Relaxed structures from a DFT study of interstitial H in amorphous InGaZnO4

They can include metastable forms and reference structures, such as a clean host or a free molecule. Learned potentials proposed many of the starting structures, and made any amorphous part.

A periodic cell (Ga24HIn24O96Zn24, charge +1), relaxed in HSE06:
169
Lattice="12.9591 0 0 0 12.9591 0 0 0 12.9591" pbc="T T T"
O 7.546 0.431 0.159
Zn 1.158 10.15 0.16
O 10.405 0.63 0.28
O 3.198 5.758 0.321
In 5.266 6.144 0.345
In 10.277 2.676 0.59
Zn 11.286 9.769 0.557
Zn 8.725 8.284 0.803
In 11.906 6.826 0.927
O 0.465 0.92 1.118
O 2.794 9.731 1.094
Zn 11.847 12.72 1.121
O 9.795 4.613 1.22
O 7.67 6.749 1.213
O 12.652 10.952 1.304
H 1.708 6.694 1.365
O 6.659 2.587 1.53
In 2.551 4.132 1.51
In 4.394 11.05 1.548
O 10.451 8.29 1.557
O 3.476 12.882 1.649
O 6.088 9.596 1.677
O 8.933 11.412 1.719
Ga 7.1 0.849 1.904
O 4.002 2.832 2.036
O 1.116 7.024 2.075
Zn 1.639 12.596 2.117
O 5.415 5.355 2.214
Ga 7.334 10.821 2.346
O 0.658 3.922 2.354
O 6.167 12.291 2.446
O 10.973 2.542 2.598
Ga 5.589 3.57 2.652
In 2.307 8.706 2.756
Ga 3.663 1.269 2.891
O 11.716 6.05 2.915
Ga 7.71 6.347 3.014
O 8.473 0.964 3.124
In 12.9 2.03 3.065
O 4.062 7.736 3.108
Ga 12.56 10.914 3.247
Zn 9.835 12.493 3.224
O 11.729 12.566 3.163
In 10.271 4.389 3.279
Ga 0.632 5.532 3.257
O 1.444 11.07 3.32
O 1.903 1.214 3.502
O 2.736 5.183 3.512
O 8.211 4.672 3.634
Zn 10.64 7.887 3.638
Ga 4.498 6.032 3.802
O 4.191 10.675 3.786
In 5.501 9.003 3.907
O 11.913 9.381 3.96
O 7.349 10.022 3.966
O 5.032 1.274 4.126
O 6.317 6.956 4.089
O 8.815 7.388 4.145
O 5.352 4.108 4.436
Zn 5.162 12.287 4.433
O 1.872 8.848 4.742
Ga 2.403 10.817 4.987
In 8.042 1.041 5.077
O 12.93 1.759 5.144
O 0.579 5.522 5.086
Zn 7.171 4.472 5.24
O 9.435 12.069 5.167
O 10.908 4.103 5.316
O 3.018 12.595 5.403
Ga 1.737 1.16 5.457
Zn 8.144 10.664 5.54
O 11.287 7.244 5.601
Ga 7.457 7.656 5.56
In 2.435 4.741 5.657
O 3.987 6.267 5.694
O 6.74 12.436 5.725
In 12.859 8.944 5.821
In 4.873 2.531 5.915
O 2.766 2.702 5.856
Ga 11.885 5.518 5.91
O 0.602 10.954 5.924
O 7.063 2.632 6.016
O 5.948 8.741 6.032
Zn 11.442 2.347 6.195
In 3.012 8.06 6.386
O 9.571 1.482 6.543
O 7.099 6.006 6.533
O 8.636 8.928 6.489
O 3.352 10.144 6.591
Ga 10.213 7.999 6.913
Ga 9.929 12.588 6.867
O 1.129 7.942 7.205
O 1.379 0.388 7.273
O 11.353 9.383 7.282
O 4.753 1.005 7.446
Ga 5.355 6.003 7.353
Ga 0.138 11.923 7.361
In 3.379 12.153 7.446
O 4.799 4.203 7.481
Ga 6.312 12.794 7.487
O 11.531 12.807 7.639
Zn 8.095 2.405 7.7
O 2.081 5.106 7.736
O 12.181 5.478 7.71
O 4.303 7.447 8.008
In 5.343 9.413 7.991
O 8.739 11.706 7.973
O 12.438 2.483 8.141
O 5.301 11.451 8.101
O 9.62 6.852 8.195
Zn 8.102 5.671 8.388
Zn 8.573 9.784 8.378
O 7.146 0.956 8.643
Zn 1.373 1.754 8.655
Ga 3.367 4.229 8.677
In 0.805 6.562 8.662
O 8.383 3.828 8.871
Ga 12.159 4.101 8.877
O 6.277 6.057 9.121
Zn 11.858 9.552 9.136
O 0.087 11.084 9.06
O 7.019 9.074 9.192
Zn 11.61 1.022 9.258
O 2.983 2.55 9.279
O 2.707 12.309 9.38
In 4.874 1.55 9.551
Zn 8.545 12.947 9.594
O 9.86 1.418 9.846
O 12.265 7.712 9.822
O 4.115 9.454 9.797
O 9.919 9.308 9.861
O 10.802 4.384 10.102
In 3.974 7.439 10.14
O 0.424 4.696 10.166
O 3.864 5.2 10.219
In 10.285 7.071 10.169
Ga 1.102 12.043 10.238
Ga 9.378 3.157 10.252
O 0.353 0.821 10.428
Zn 5.927 4.654 10.406
O 1.957 7.062 10.442
Zn 7.006 7.584 10.383
O 5.933 2.789 10.741
In 3.846 11.205 10.816
O 5.01 12.923 10.765
O 8.458 6.441 10.856
Ga 9.047 10.149 11.232
O 8.216 11.827 11.154
Zn 0.425 7.64 11.448
In 2.157 5.1 11.528
Ga 12.016 4.806 11.614
O 1.825 11.234 11.685
O 5.394 7.588 11.778
Zn 6.387 12.421 11.908
O 8.798 3.247 12.004
O 10.784 6.207 12.133
O 7.952 9.081 12.235
In 0.642 1.916 12.26
O 11.924 3.108 12.323
O 6.53 4.855 12.332
O 10.296 10.895 12.357
Zn 6.79 2.829 12.477
O 2.107 3.271 12.534
O 5.142 10.946 12.495
O 0.345 5.835 12.567
Zn 6.031 9.246 12.647
In 8.601 5.383 12.662
O 12.806 8.635 12.911
Ga 9.128 12.316 12.948

A periodic cell (Ga24HIn24O96Zn24, charge +1), relaxed in r2SCAN:
169
Lattice="12.9591 0 0 0 12.9591 0 0 0 12.9591" pbc="T T T"
O 7.55 0.443 0.152
O 10.402 0.614 0.228
O 3.363 5.845 0.19
Zn 1.165 10.144 0.159
In 5.417 6.227 0.369
Zn 11.255 9.739 0.529
In 10.232 2.651 0.584
Zn 8.756 8.273 0.806
Zn 11.835 12.617 0.943
In 12.024 6.871 0.972
O 0.429 0.848 1.077
O 2.762 9.726 1.138
O 7.64 6.768 1.208
O 9.676 4.54 1.262
O 12.624 10.911 1.295
O 6.598 2.57 1.507
In 2.635 4.42 1.501
O 10.472 8.278 1.576
In 4.368 11.041 1.563
O 3.493 12.926 1.62
O 6.082 9.578 1.664
O 8.942 11.387 1.685
Ga 7.063 0.844 1.896
Zn 1.661 12.589 2.023
O 3.918 2.932 2.078
O 5.434 5.339 2.219
O 0.877 7.002 2.185
Ga 7.338 10.799 2.324
O 6.167 12.27 2.444
O 10.929 2.513 2.599
O 0.752 3.814 2.647
In 2.267 8.431 2.637
Ga 5.57 3.551 2.672
Ga 3.603 1.329 2.861
O 11.59 5.944 2.953
Ga 7.7 6.316 3.01
O 8.467 0.966 3.087
In 12.676 1.635 3.127
O 4.115 7.705 3.059
O 11.697 12.584 3.101
Ga 12.565 10.913 3.224
Zn 9.796 12.466 3.181
H 1.368 3.462 3.315
In 10.202 4.336 3.323
Ga 0.499 5.642 3.342
O 1.409 11.209 3.326
O 1.844 1.273 3.494
O 2.74 5.254 3.53
O 8.138 4.623 3.646
Zn 10.635 7.868 3.64
Ga 4.551 6.026 3.823
O 4.202 10.711 3.786
In 5.498 9.017 3.895
O 7.389 9.991 3.943
O 11.866 9.415 3.964
O 5.022 1.323 4.065
O 6.329 6.958 4.1
O 8.83 7.334 4.145
Zn 5.134 12.34 4.416
O 5.331 4.132 4.458
O 1.913 8.882 4.659
Ga 2.438 10.822 4.903
In 8.05 1.052 5.057
O 9.435 12.082 5.142
O 12.867 1.635 5.202
O 0.543 5.475 5.151
Zn 7.153 4.481 5.283
O 10.856 4.067 5.383
O 3.036 12.623 5.372
Ga 1.726 1.146 5.457
Zn 8.118 10.687 5.529
O 11.301 7.246 5.595
Ga 7.474 7.665 5.553
In 2.448 4.778 5.686
O 4.014 6.285 5.701
O 6.727 12.434 5.698
O 2.732 2.714 5.831
In 12.884 8.957 5.785
In 4.852 2.536 5.903
O 0.636 10.96 5.921
O 7.051 2.629 6.015
Ga 11.831 5.5 5.955
O 5.961 8.763 6.021
Zn 11.434 2.343 6.263
In 3.037 8.097 6.344
O 7.109 6.019 6.543
O 8.649 8.949 6.467
O 9.56 1.48 6.557
O 3.389 10.17 6.561
Ga 10.232 8.029 6.904
Ga 9.932 12.585 6.856
O 1.15 7.941 7.16
O 1.391 0.388 7.282
O 11.38 9.411 7.272
O 4.749 1.007 7.418
Ga 5.36 6.019 7.36
Ga 0.143 11.915 7.359
In 3.37 12.159 7.434
O 4.8 4.206 7.468
Ga 6.322 12.794 7.47
Zn 8.095 2.416 7.691
O 12.165 5.49 7.749
O 11.529 12.798 7.651
O 2.078 5.098 7.753
O 8.707 11.72 7.95
O 4.305 7.466 8.002
In 5.341 9.436 7.983
O 12.44 2.476 8.143
O 5.305 11.479 8.141
O 9.635 6.867 8.174
Zn 8.117 5.698 8.394
Zn 8.582 9.795 8.357
O 7.131 0.974 8.645
In 0.821 6.581 8.645
Zn 1.386 1.747 8.671
Ga 3.379 4.225 8.682
O 8.397 3.845 8.848
Ga 12.178 4.094 8.9
O 6.287 6.076 9.118
Zn 11.872 9.564 9.136
O 0.099 11.091 9.074
O 7.033 9.098 9.186
Zn 11.619 1.012 9.271
O 2.989 2.549 9.298
O 2.709 12.334 9.387
In 4.911 1.562 9.527
Zn 8.531 12.956 9.589
O 9.86 1.415 9.823
O 12.293 7.724 9.817
O 9.937 9.312 9.83
O 4.105 9.472 9.792
O 10.811 4.4 10.123
In 4.018 7.445 10.147
Ga 9.382 3.16 10.232
O 0.449 4.661 10.184
O 3.901 5.204 10.198
In 10.329 7.049 10.16
Ga 1.106 12.063 10.257
O 0.358 0.852 10.436
Zn 5.95 4.675 10.405
O 1.98 7.077 10.413
Zn 7.044 7.608 10.368
O 5.96 2.81 10.731
O 5.004 0.001 10.789
O 8.482 6.438 10.814
In 3.854 11.226 10.817
O 8.207 11.823 11.141
Ga 9.068 10.149 11.203
Zn 0.48 7.657 11.441
In 2.195 5.126 11.508
Ga 12.036 4.815 11.643
O 5.479 7.634 11.742
O 1.83 11.283 11.726
Zn 6.377 12.453 11.919
O 8.796 3.228 11.977
O 10.793 6.204 12.19
O 7.992 9.088 12.243
In 0.671 1.96 12.285
O 6.582 4.868 12.311
O 10.33 10.914 12.322
O 11.93 3.13 12.387
Zn 6.788 2.848 12.476
O 5.146 10.967 12.507
O 2.085 3.366 12.647
In 8.651 5.386 12.637
O 0.384 5.842 12.551
Zn 6.064 9.287 12.626
O 12.808 8.672 12.856
Ga 9.11 12.307 12.917

A periodic cell (Ga24HIn24O96Zn24, charge +1), relaxed in HSE06:
169
Lattice="12.9591 0 0 0 12.9591 0 0 0 12.9591" pbc="T T T"
O 7.528 0.445 0.158
O 10.384 0.618 0.249
O 3.37 5.821 0.175
Zn 1.174 10.132 0.159
In 5.417 6.199 0.346
Zn 11.276 9.737 0.522
In 10.254 2.652 0.573
Zn 8.762 8.258 0.801
Zn 11.832 12.616 0.943
In 12.041 6.877 0.961
O 0.423 0.847 1.073
O 7.657 6.752 1.209
O 2.744 9.734 1.185
O 9.671 4.514 1.253
O 12.633 10.91 1.301
O 6.59 2.575 1.514
In 2.642 4.416 1.49
O 10.489 8.27 1.559
In 4.354 11.04 1.575
O 3.487 12.921 1.639
O 6.059 9.6 1.677
O 8.909 11.407 1.696
Ga 7.065 0.855 1.902
Zn 1.656 12.598 2.035
O 3.912 2.928 2.062
O 5.416 5.348 2.204
O 0.877 7.01 2.191
Ga 7.31 10.818 2.333
O 6.157 12.293 2.451
O 10.961 2.524 2.583
O 0.768 3.831 2.612
Ga 5.552 3.562 2.657
In 2.269 8.417 2.658
Ga 3.595 1.335 2.862
O 11.596 5.937 2.928
Ga 7.714 6.337 3.015
O 8.453 0.979 3.11
In 12.669 1.612 3.139
O 4.111 7.721 3.097
O 11.684 12.58 3.092
Ga 12.56 10.916 3.224
Zn 9.78 12.472 3.188
H 1.364 3.456 3.281
In 10.22 4.33 3.306
Ga 0.499 5.634 3.323
O 1.387 11.245 3.359
O 1.837 1.298 3.494
O 2.754 5.25 3.519
Zn 10.642 7.875 3.634
O 8.181 4.662 3.659
Ga 4.552 6.032 3.821
O 4.2 10.719 3.794
In 5.489 9.028 3.914
O 11.867 9.426 3.981
O 7.359 10.016 3.951
O 4.991 1.33 4.08
O 6.331 6.961 4.093
O 8.82 7.384 4.135
O 5.337 4.132 4.442
Zn 5.144 12.348 4.41
O 1.905 8.89 4.661
Ga 2.429 10.825 4.911
In 8.045 1.053 5.071
O 0.55 5.458 5.128
O 9.438 12.077 5.15
O 12.87 1.619 5.201
Zn 7.153 4.478 5.264
O 10.878 4.064 5.364
O 3.019 12.625 5.388
Ga 1.733 1.155 5.461
Ga 7.47 7.668 5.549
Zn 8.149 10.665 5.524
O 11.298 7.231 5.592
In 2.451 4.786 5.674
O 4 6.294 5.699
O 6.729 12.463 5.704
O 2.737 2.729 5.825
In 12.884 8.966 5.795
In 4.85 2.542 5.901
Ga 11.846 5.494 5.942
O 7.044 2.631 6.012
O 5.965 8.761 6.024
O 0.641 10.949 5.957
Zn 11.44 2.341 6.263
In 3.035 8.101 6.344
O 9.553 1.474 6.55
O 7.107 6.022 6.534
O 8.658 8.933 6.476
O 3.378 10.162 6.557
Ga 10.237 8.005 6.905
Ga 9.933 12.587 6.859
O 1.151 7.923 7.142
O 1.394 0.396 7.292
O 11.383 9.38 7.279
O 4.74 1.021 7.431
Ga 5.366 6.023 7.361
Ga 0.146 11.93 7.369
In 3.364 12.149 7.43
O 4.797 4.22 7.458
Ga 6.297 12.81 7.464
O 11.534 12.814 7.635
Zn 8.082 2.406 7.695
O 2.079 5.101 7.741
O 12.178 5.483 7.736
O 4.317 7.47 8.001
In 5.352 9.432 7.987
O 8.746 11.704 7.963
O 5.296 11.469 8.092
O 12.442 2.485 8.156
O 9.639 6.867 8.195
Zn 8.126 5.68 8.367
Zn 8.594 9.781 8.368
O 7.136 0.956 8.637
In 0.822 6.58 8.632
Zn 1.386 1.751 8.68
Ga 3.378 4.231 8.668
O 8.419 3.836 8.843
Ga 12.183 4.103 8.901
O 6.307 6.062 9.113
Zn 11.865 9.564 9.138
O 0.073 11.113 9.087
O 7.034 9.09 9.181
Zn 11.626 1.01 9.271
O 2.995 2.559 9.29
O 2.704 12.301 9.377
In 4.889 1.554 9.54
Zn 8.539 12.944 9.584
O 9.868 1.407 9.83
O 12.286 7.713 9.807
O 4.125 9.467 9.796
O 9.936 9.313 9.862
O 10.823 4.387 10.125
In 4.008 7.45 10.141
Ga 9.397 3.152 10.228
O 0.452 4.674 10.18
O 3.895 5.212 10.185
In 10.325 7.061 10.174
Ga 1.108 12.06 10.259
Zn 5.938 4.664 10.402
O 1.982 7.074 10.395
Zn 7.036 7.593 10.362
O 0.375 0.849 10.456
O 5.939 2.797 10.729
In 3.846 11.213 10.815
O 5.006 12.932 10.76
O 8.498 6.477 10.867
Ga 9.066 10.157 11.229
O 8.21 11.828 11.155
Zn 0.467 7.632 11.426
In 2.198 5.124 11.499
Ga 12.046 4.813 11.639
O 5.464 7.624 11.744
O 1.836 11.26 11.712
Zn 6.363 12.435 11.922
O 8.807 3.226 11.969
O 10.815 6.197 12.188
In 0.676 1.963 12.297
O 6.593 4.86 12.302
O 7.983 9.118 12.273
O 10.32 10.922 12.349
O 11.943 3.128 12.379
Zn 6.801 2.839 12.466
O 0.395 5.841 12.546
O 5.117 10.962 12.514
O 2.081 3.369 12.632
In 8.656 5.371 12.642
Zn 6.052 9.284 12.638
O 12.818 8.667 12.841
Ga 9.093 12.316 12.93

A periodic cell (Ga24HIn24O96Zn24, charge +1), relaxed in r2SCAN:
169
Lattice="12.9591 0 0 0 12.9591 0 0 0 12.9591" pbc="T T T"
O 7.575 0.432 0.147
O 10.43 0.611 0.217
Zn 1.178 10.163 0.198
O 3.322 5.771 0.303
In 5.361 6.191 0.393
Zn 11.281 9.795 0.534
In 10.231 2.642 0.58
Zn 8.77 8.284 0.795
In 12.006 6.905 0.958
O 0.459 0.931 1.118
Zn 11.845 12.713 1.099
O 7.66 6.784 1.197
O 2.758 9.679 1.171
O 9.63 4.504 1.254
O 12.648 10.959 1.301
O 6.618 2.556 1.504
In 2.514 4.317 1.593
O 10.478 8.331 1.563
In 4.356 11.002 1.568
O 3.485 12.888 1.597
O 6.092 9.579 1.674
O 8.951 11.398 1.693
Ga 7.102 0.836 1.889
O 3.959 2.926 2.091
Zn 1.639 12.621 2.063
O 0.811 6.98 2.224
O 5.576 5.355 2.258
Ga 7.349 10.806 2.324
O 6.174 12.28 2.44
O 0.635 3.932 2.452
O 10.934 2.496 2.606
In 2.268 8.329 2.635
Ga 5.611 3.558 2.671
Ga 3.686 1.283 2.81
O 11.458 5.993 2.945
Ga 7.665 6.315 2.996
O 4.152 7.685 3.022
O 8.489 0.963 3.094
In 12.869 2.003 3.052
O 11.724 12.591 3.145
Ga 12.564 10.924 3.242
Zn 9.842 12.484 3.195
In 10.163 4.314 3.304
Ga 0.33 5.552 3.275
O 1.411 11.236 3.358
O 1.932 1.283 3.507
O 8.127 4.631 3.65
O 2.852 5.215 3.587
Zn 10.618 7.869 3.633
Ga 4.591 6.017 3.828
O 4.222 10.715 3.801
In 5.505 9.009 3.902
O 11.889 9.398 3.961
O 7.373 10.02 3.953
O 5.029 1.298 4.098
O 6.329 6.97 4.131
O 8.805 7.352 4.138
Zn 5.213 12.315 4.391
O 5.383 4.108 4.472
H 2.668 2.764 4.596
O 1.953 8.867 4.656
Ga 2.461 10.789 4.89
In 8.099 1.044 5.066
O 12.881 1.657 5.145
O 0.484 5.486 5.094
O 9.45 12.076 5.159
Zn 7.2 4.495 5.309
Ga 1.614 0.942 5.426
O 10.847 4.053 5.37
O 3.004 12.593 5.39
Zn 8.139 10.678 5.534
O 2.717 2.763 5.573
O 11.282 7.246 5.605
Ga 7.486 7.67 5.564
In 2.405 4.958 5.668
O 4.065 6.33 5.725
O 6.753 12.442 5.702
In 12.896 8.919 5.771
In 4.942 2.551 5.91
O 0.652 10.925 5.948
O 7.115 2.632 6.025
Ga 11.798 5.498 5.952
O 5.975 8.78 6.04
Zn 11.447 2.334 6.231
In 3.063 8.126 6.371
O 8.66 8.956 6.482
O 9.599 1.463 6.576
O 7.117 6.026 6.564
O 3.405 10.178 6.576
Ga 10.241 8.036 6.923
Ga 9.945 12.562 6.875
O 1.163 7.864 7.128
O 1.356 0.366 7.284
O 11.41 9.403 7.283
O 4.74 1.023 7.387
O 4.778 4.197 7.449
Ga 5.359 6.023 7.362
Ga 0.136 11.841 7.399
In 3.369 12.153 7.445
Ga 6.327 12.798 7.462
Zn 8.145 2.401 7.708
O 2.064 5.055 7.732
O 12.171 5.469 7.737
O 11.534 12.741 7.692
O 4.306 7.471 8.023
In 5.356 9.444 8.003
O 8.696 11.719 7.96
O 12.43 2.458 8.141
O 5.305 11.496 8.147
O 9.638 6.863 8.179
Zn 8.107 5.708 8.428
Zn 8.577 9.791 8.367
O 7.118 0.982 8.642
Zn 1.354 1.707 8.709
Ga 3.374 4.219 8.692
In 0.816 6.553 8.664
O 8.391 3.85 8.852
Ga 12.176 4.08 8.897
O 6.261 6.072 9.128
O 0.125 11.04 9.112
O 2.991 2.519 9.232
O 7.035 9.093 9.211
Zn 11.86 9.541 9.16
Zn 11.599 1.001 9.271
O 2.702 12.345 9.393
In 4.915 1.552 9.522
Zn 8.513 12.957 9.598
O 9.841 1.424 9.807
O 12.29 7.701 9.822
O 9.932 9.294 9.83
O 4.109 9.479 9.799
O 10.807 4.416 10.114
Ga 9.378 3.173 10.236
O 0.455 4.661 10.169
O 3.877 5.188 10.211
In 10.32 7.029 10.167
In 4.016 7.446 10.153
Ga 1.109 12.047 10.283
O 0.349 0.834 10.429
Zn 5.936 4.673 10.417
O 1.984 7.073 10.424
Zn 7.038 7.608 10.408
O 5.946 2.807 10.729
O 8.465 6.4 10.792
In 3.86 11.231 10.827
O 5.016 12.957 10.793
O 8.195 11.812 11.133
Ga 9.046 10.136 11.194
Zn 0.485 7.677 11.442
Ga 12.03 4.823 11.638
In 2.195 5.126 11.565
O 1.853 11.286 11.748
O 5.446 7.609 11.768
Zn 6.385 12.435 11.931
O 8.781 3.223 11.97
O 10.769 6.202 12.2
O 7.972 9.049 12.211
In 0.655 1.964 12.273
O 11.908 3.126 12.346
O 6.553 4.862 12.322
O 10.307 10.897 12.304
Zn 6.786 2.841 12.471
O 0.367 5.868 12.527
O 5.147 10.952 12.515
O 2.102 3.325 12.622
In 8.623 5.385 12.644
Zn 6.056 9.263 12.644
O 12.817 8.696 12.856
Ga 9.139 12.3 12.916

A periodic cell (Ga24HIn24O96Zn24, charge +1), relaxed in HSE06:
169
Lattice="12.9591 0 0 0 12.9591 0 0 0 12.9591" pbc="T T T"
O 7.554 0.436 0.149
O 10.414 0.615 0.242
Zn 1.187 10.155 0.193
O 3.33 5.749 0.28
In 5.359 6.163 0.365
Zn 11.306 9.802 0.523
In 10.252 2.643 0.569
Zn 8.782 8.275 0.789
In 12.025 6.918 0.943
O 0.454 0.944 1.131
Zn 11.841 12.725 1.126
O 9.625 4.481 1.243
O 7.684 6.771 1.2
O 2.742 9.688 1.21
O 12.667 10.965 1.303
O 6.61 2.561 1.511
O 10.5 8.329 1.542
In 2.529 4.318 1.58
In 4.339 11.002 1.574
O 3.471 12.88 1.617
O 6.064 9.598 1.682
O 8.914 11.408 1.695
Ga 7.105 0.847 1.893
O 3.954 2.919 2.075
Zn 1.628 12.629 2.088
O 5.55 5.366 2.239
O 0.818 6.996 2.222
Ga 7.315 10.822 2.327
O 0.662 3.948 2.442
O 6.161 12.302 2.439
O 10.968 2.516 2.588
Ga 5.593 3.573 2.654
In 2.267 8.335 2.659
Ga 3.682 1.286 2.811
O 11.47 5.989 2.919
Ga 7.687 6.343 3.001
O 8.476 0.967 3.115
In 12.893 2.042 3.053
O 4.14 7.706 3.064
O 11.69 12.555 3.143
Ga 12.557 10.915 3.241
Zn 9.813 12.467 3.206
In 10.181 4.315 3.284
Ga 0.339 5.563 3.26
O 1.388 11.259 3.395
O 1.938 1.305 3.519
O 2.867 5.213 3.579
Zn 10.63 7.869 3.625
O 8.17 4.674 3.659
Ga 4.594 6.029 3.823
O 4.217 10.722 3.809
In 5.494 9.021 3.921
O 11.899 9.393 3.977
O 7.339 10.047 3.958
O 5.002 1.299 4.111
O 6.332 6.975 4.12
O 8.799 7.402 4.13
Zn 5.225 12.319 4.385
O 5.392 4.104 4.456
H 2.666 2.75 4.604
O 1.946 8.872 4.665
Ga 2.453 10.787 4.902
In 8.095 1.04 5.078
O 12.886 1.653 5.129
O 0.498 5.482 5.075
O 9.441 12.066 5.172
O 10.873 4.052 5.346
Zn 7.201 4.49 5.286
Ga 1.61 0.94 5.432
O 2.985 12.588 5.411
Zn 8.158 10.652 5.531
O 2.723 2.776 5.577
O 11.281 7.23 5.606
Ga 7.481 7.671 5.561
In 2.414 4.962 5.654
O 4.055 6.34 5.724
O 6.752 12.468 5.709
In 12.894 8.926 5.786
In 4.944 2.554 5.905
Ga 11.819 5.491 5.94
O 7.111 2.631 6.019
O 5.982 8.779 6.042
O 0.658 10.909 5.989
Zn 11.448 2.329 6.219
In 3.057 8.125 6.378
O 8.666 8.938 6.492
O 9.593 1.455 6.566
O 7.116 6.026 6.551
O 3.399 10.165 6.577
Ga 10.244 8.011 6.924
Ga 9.942 12.56 6.879
O 1.163 7.855 7.122
O 1.351 0.372 7.291
O 11.409 9.374 7.29
O 4.733 1.037 7.399
O 4.774 4.207 7.436
Ga 5.365 6.025 7.359
Ga 0.136 11.851 7.413
In 3.362 12.139 7.443
Ga 6.3 12.815 7.457
Zn 8.133 2.39 7.709
O 2.07 5.062 7.716
O 12.183 5.458 7.724
O 11.536 12.754 7.674
O 4.319 7.473 8.024
In 5.364 9.441 8.005
O 8.731 11.701 7.977
O 5.296 11.486 8.104
O 12.433 2.463 8.151
O 9.641 6.861 8.199
Zn 8.117 5.688 8.401
Zn 8.586 9.776 8.378
O 7.122 0.966 8.635
Zn 1.355 1.711 8.714
Ga 3.373 4.225 8.677
In 0.814 6.55 8.652
O 8.416 3.838 8.844
Ga 12.179 4.085 8.897
O 6.282 6.055 9.118
O 0.095 11.062 9.129
O 2.995 2.529 9.227
O 7.031 9.084 9.205
Zn 11.852 9.54 9.162
Zn 11.604 0.999 9.267
O 2.695 12.316 9.381
In 4.893 1.546 9.535
Zn 8.519 12.944 9.593
O 9.848 1.414 9.814
O 12.282 7.69 9.812
O 4.122 9.476 9.799
O 9.928 9.293 9.861
O 10.82 4.398 10.117
In 4.004 7.453 10.146
Ga 9.392 3.162 10.233
O 0.457 4.673 10.164
O 3.871 5.195 10.196
In 10.316 7.041 10.18
Ga 1.109 12.047 10.286
Zn 5.924 4.663 10.413
O 1.986 7.068 10.403
Zn 7.03 7.591 10.396
O 0.363 0.834 10.452
O 5.925 2.797 10.728
O 8.479 6.429 10.837
In 3.852 11.219 10.823
O 5.014 12.931 10.766
O 8.195 11.816 11.146
Ga 9.042 10.143 11.219
Zn 0.474 7.654 11.424
Ga 12.038 4.822 11.634
In 2.196 5.121 11.553
O 1.861 11.269 11.733
O 5.431 7.6 11.766
Zn 6.371 12.419 11.931
O 8.792 3.221 11.962
O 10.791 6.198 12.195
O 7.964 9.074 12.236
In 0.658 1.964 12.288
O 11.923 3.127 12.346
O 6.564 4.856 12.313
O 10.296 10.906 12.326
Zn 6.8 2.832 12.462
O 0.377 5.867 12.52
O 5.121 10.947 12.518
O 2.094 3.327 12.609
In 8.629 5.372 12.648
Zn 6.044 9.26 12.652
O 12.828 8.695 12.836
Ga 9.125 12.309 12.927
